Relaxed structures: Fm-3m Al(111) on P63/mmc Er(0001)

21 cells of Al(111) on 13 of Er(0001), with [14-5] along [7-5-20]; the film is strained by −0.2% and −0.2% in the plane and +0.3% along its normal. The learned potential PET-MAD placed the film on the substrate, for up to three pairs of terminations. DFT then relaxed up to 6 Å on each side of the interface, with the rest of the substrate held and the rest of the film rigid, and the same atoms of each slab alone.

The interface (Al126Er65), relaxed in r2SCAN+rVV10:
191
Lattice="-3.5685 12.3616 0 -8.9212 -9.2712 0 0 0 40.32" pbc="T T F"
Er -8.921 -5.164 7.346
Er -5.352 -5.164 7.346
Er -10.705 -2.074 7.346
Er -7.136 -2.074 7.346
Er -3.568 -2.074 7.346
Er -8.921 1.017 7.346
Er -5.352 1.017 7.346
Er -1.784 1.017 7.346
Er -10.705 4.107 7.346
Er -7.136 4.107 7.346
Er -3.568 4.107 7.346
Er -5.352 7.197 7.346
Er -3.568 10.288 7.346
Er -8.921 -7.214 10.119
Er -7.136 -4.123 10.119
Er -8.921 -1.033 10.119
Er -5.352 -1.033 10.119
Er -1.784 -1.033 10.119
Er -10.705 2.058 10.119
Er -7.136 2.058 10.119
Er -3.568 2.058 10.119
Er -8.921 5.148 10.119
Er -5.352 5.148 10.119
Er -1.784 5.148 10.119
Er -7.136 8.238 10.119
Er -3.568 8.238 10.119
Er -8.921 -5.151 13.007
Er -5.353 -5.151 13.007
Er -10.705 -2.06 13.007
Er -7.137 -2.06 13.007
Er -3.568 -2.06 13.007
Er -8.921 1.03 13.007
Er -5.353 1.03 13.007
Er -1.784 1.03 13.007
Er -10.705 4.121 13.007
Er -7.137 4.121 13.007
Er -3.568 4.12 13.007
Er -5.353 7.211 13.007
Er -3.568 10.301 13.007
Er -8.9 -7.218 15.739
Er -5.347 5.134 15.738
Er -8.906 5.152 15.748
Er -7.123 8.236 15.74
Er -7.132 -4.1 15.788
Er -1.759 -1.053 15.751
Er -5.354 -1.046 15.827
Er -10.659 2.042 15.82
Er -7.133 2.031 15.834
Er -3.575 2.039 15.764
Er -1.782 5.156 15.77
Er -3.537 8.234 15.773
Er -8.901 -1.029 15.882
Er -8.941 -5.206 18.508
Er -5.334 -5.164 18.519
Er -1.748 1.035 18.473
Er -3.561 4.102 18.53
Er -10.707 4.169 18.531
Er -7.122 4.181 18.523
Er -5.355 7.202 18.488
Er -10.761 -2.11 18.627
Er -3.498 -2.075 18.553
Er -5.259 1.041 18.638
Er -3.587 10.33 18.567
Er -7.107 -2.139 18.723
Er -8.916 1.092 18.773
Al -0.192 0.31 21.026
Al -1.576 2.857 21.004
Al -5.583 5.412 20.995
Al -6.957 8.018 20.989
Al -7.675 -6.529 21.07
Al -3.146 0.392 21.079
Al -4.38 2.864 21.147
Al -2.777 5.411 21.136
Al -8.431 5.564 21.053
Al -3.973 7.932 21.054
Al -5.344 10.352 21.12
Al -6.246 -4.151 21.167
Al -8.969 -3.926 21.174
Al -4.741 -1.865 21.225
Al -7.128 2.953 21.199
Al -9.858 3.2 21.21
Al -11.339 0.944 21.264
Al -10.131 -1.477 21.402
Al -5.943 0.537 21.424
Al -7.454 -1.682 21.551
Al -8.637 0.747 21.608
Al -9.115 -7.31 23.406
Al -1.709 -0.406 23.432
Al -2.984 2.095 23.435
Al -4.282 4.622 23.444
Al -7.049 4.784 23.448
Al -5.547 7.111 23.387
Al -8.317 7.251 23.434
Al -7.578 -4.959 23.472
Al -3.232 -2.781 23.461
Al -4.474 -0.278 23.542
Al -5.78 2.281 23.548
Al -11.412 2.571 23.492
Al -1.486 4.45 23.451
Al -9.858 4.934 23.455
Al -2.791 6.963 23.523
Al -4.033 9.452 23.481
Al -6.005 -2.643 23.592
Al -8.891 -2.485 23.622
Al -10.177 0.054 23.646
Al -8.585 2.471 23.609
Al -7.291 -0.103 23.695
Al -6.228 -5.822 25.835
Al -9.031 -5.674 25.835
Al -4.698 -3.467 25.835
Al -7.502 -3.32 25.835
Al -10.306 -3.173 25.835
Al -3.169 -1.112 25.835
Al -5.973 -0.965 25.835
Al -8.777 -0.818 25.835
Al -1.639 1.242 25.835
Al -4.443 1.389 25.835
Al -7.247 1.536 25.835
Al -10.051 1.684 25.835
Al -2.914 3.744 25.835
Al -5.718 3.891 25.835
Al -8.522 4.038 25.835
Al -11.325 4.185 25.835
Al -4.188 6.246 25.835
Al -6.992 6.393 25.835
Al -2.659 8.6 25.835
Al -5.463 8.747 25.835
Al -3.933 11.102 25.835
Al -7.672 -6.557 28.139
Al -6.143 -4.203 28.139
Al -8.946 -4.056 28.139
Al -4.613 -1.848 28.139
Al -7.417 -1.701 28.139
Al -10.221 -1.554 28.139
Al -0.28 0.359 28.139
Al -3.084 0.506 28.139
Al -5.888 0.654 28.139
Al -8.691 0.801 28.139
Al -11.495 0.948 28.139
Al -1.555 2.861 28.139
Al -4.358 3.008 28.139
Al -7.162 3.155 28.139
Al -9.966 3.303 28.139
Al -2.829 5.363 28.139
Al -5.633 5.51 28.139
Al -8.437 5.657 28.139
Al -4.104 7.865 28.139
Al -6.907 8.012 28.139
Al -5.378 10.366 28.139
Al -9.115 -7.297 30.438
Al -7.585 -4.942 30.438
Al -3.252 -2.735 30.438
Al -6.056 -2.588 30.438
Al -8.86 -2.441 30.438
Al -1.723 -0.38 30.438
Al -4.527 -0.233 30.438
Al -7.331 -0.086 30.438
Al -10.134 0.061 30.438
Al -2.998 2.121 30.438
Al -5.801 2.268 30.438
Al -8.605 2.416 30.438
Al -11.409 2.563 30.438
Al -1.468 4.476 30.438
Al -4.272 4.623 30.438
Al -7.076 4.77 30.438
Al -9.88 4.917 30.438
Al -2.743 6.978 30.438
Al -5.546 7.125 30.438
Al -8.35 7.272 30.438
Al -4.017 9.479 30.438
Al -6.23 -5.83 32.758
Al -9.034 -5.683 32.758
Al -4.7 -3.476 32.758
Al -7.504 -3.329 32.758
Al -10.308 -3.181 32.758
Al -3.171 -1.121 32.758
Al -5.975 -0.974 32.758
Al -8.779 -0.827 32.758
Al -1.642 1.234 32.758
Al -4.446 1.381 32.758
Al -7.249 1.528 32.758
Al -10.053 1.675 32.758
Al -2.916 3.735 32.758
Al -5.72 3.882 32.758
Al -8.524 4.03 32.758
Al -11.328 4.177 32.758
Al -4.191 6.237 32.758
Al -6.994 6.384 32.758
Al -2.661 8.592 32.758
Al -5.465 8.739 32.758
Al -3.936 11.093 32.758

The strained slab of Fm-3m Al(111) alone (Al126), relaxed in r2SCAN+rVV10:
126
Lattice="-3.5685 12.3616 0 -8.9212 -9.2712 0 0 0 25.6" pbc="T T F"
Al -7.659 -6.576 7.028
Al -6.13 -4.221 7.028
Al -8.934 -4.074 7.028
Al -4.6 -1.867 7.028
Al -7.404 -1.72 7.028
Al -10.208 -1.573 7.028
Al -0.267 0.341 7.028
Al -3.071 0.488 7.028
Al -5.875 0.635 7.028
Al -8.679 0.782 7.028
Al -11.482 0.929 7.028
Al -1.542 2.842 7.028
Al -4.346 2.989 7.028
Al -7.149 3.137 7.028
Al -9.953 3.284 7.028
Al -2.816 5.344 7.028
Al -5.62 5.491 7.028
Al -8.424 5.638 7.028
Al -4.091 7.846 7.028
Al -6.894 7.993 7.028
Al -5.365 10.348 7.028
Al -9.103 -7.314 9.35
Al -7.574 -4.959 9.35
Al -3.241 -2.752 9.35
Al -6.044 -2.604 9.35
Al -8.848 -2.457 9.35
Al -1.711 -0.397 9.35
Al -4.515 -0.25 9.35
Al -7.319 -0.103 9.35
Al -10.123 0.044 9.35
Al -2.986 2.105 9.35
Al -5.79 2.252 9.35
Al -8.593 2.399 9.35
Al -11.397 2.546 9.35
Al -1.456 4.459 9.35
Al -4.26 4.606 9.35
Al -7.064 4.754 9.35
Al -9.868 4.901 9.35
Al -2.731 6.961 9.35
Al -5.535 7.108 9.35
Al -8.338 7.255 9.35
Al -4.005 9.463 9.35
Al -6.218 -5.842 11.649
Al -9.021 -5.695 11.649
Al -4.688 -3.487 11.649
Al -7.492 -3.34 11.649
Al -10.296 -3.193 11.649
Al -3.159 -1.133 11.649
Al -5.963 -0.986 11.649
Al -8.767 -0.838 11.649
Al -1.63 1.222 11.649
Al -4.433 1.369 11.649
Al -7.237 1.516 11.649
Al -10.041 1.663 11.649
Al -2.904 3.724 11.649
Al -5.708 3.871 11.649
Al -8.512 4.018 11.649
Al -11.316 4.165 11.649
Al -4.178 6.225 11.649
Al -6.982 6.373 11.649
Al -2.649 8.58 11.649
Al -5.453 8.727 11.649
Al -3.924 11.082 11.649
Al -7.662 -6.578 13.952
Al -6.133 -4.223 13.952
Al -8.937 -4.076 13.952
Al -4.603 -1.868 13.952
Al -7.407 -1.721 13.952
Al -10.211 -1.574 13.952
Al -0.27 0.339 13.952
Al -3.074 0.486 13.952
Al -5.878 0.633 13.952
Al -8.682 0.78 13.952
Al -11.485 0.928 13.952
Al -1.545 2.841 13.952
Al -4.348 2.988 13.952
Al -7.152 3.135 13.952
Al -9.956 3.282 13.952
Al -2.819 5.342 13.952
Al -5.623 5.49 13.952
Al -8.427 5.637 13.952
Al -4.094 7.844 13.952
Al -6.897 7.991 13.952
Al -5.368 10.346 13.952
Al -9.105 -7.317 16.251
Al -7.576 -4.963 16.251
Al -3.243 -2.755 16.251
Al -6.046 -2.608 16.251
Al -8.85 -2.461 16.251
Al -1.713 -0.401 16.251
Al -4.517 -0.254 16.251
Al -7.321 -0.106 16.251
Al -10.124 0.041 16.251
Al -2.988 2.101 16.251
Al -5.791 2.248 16.251
Al -8.595 2.395 16.251
Al -11.399 2.542 16.251
Al -1.458 4.456 16.251
Al -4.262 4.603 16.251
Al -7.066 4.75 16.251
Al -9.87 4.897 16.251
Al -2.733 6.957 16.251
Al -5.537 7.104 16.251
Al -8.34 7.252 16.251
Al -4.007 9.459 16.251
Al -6.22 -5.851 18.572
Al -9.024 -5.703 18.572
Al -4.691 -3.496 18.572
Al -7.494 -3.349 18.572
Al -10.298 -3.202 18.572
Al -3.161 -1.141 18.572
Al -5.965 -0.994 18.572
Al -8.769 -0.847 18.572
Al -1.632 1.213 18.572
Al -4.436 1.36 18.572
Al -7.239 1.507 18.572
Al -10.043 1.655 18.572
Al -2.906 3.715 18.572
Al -5.71 3.862 18.572
Al -8.514 4.009 18.572
Al -11.318 4.156 18.572
Al -4.181 6.217 18.572
Al -6.984 6.364 18.572
Al -2.651 8.571 18.572
Al -5.455 8.718 18.572
Al -3.926 11.073 18.572
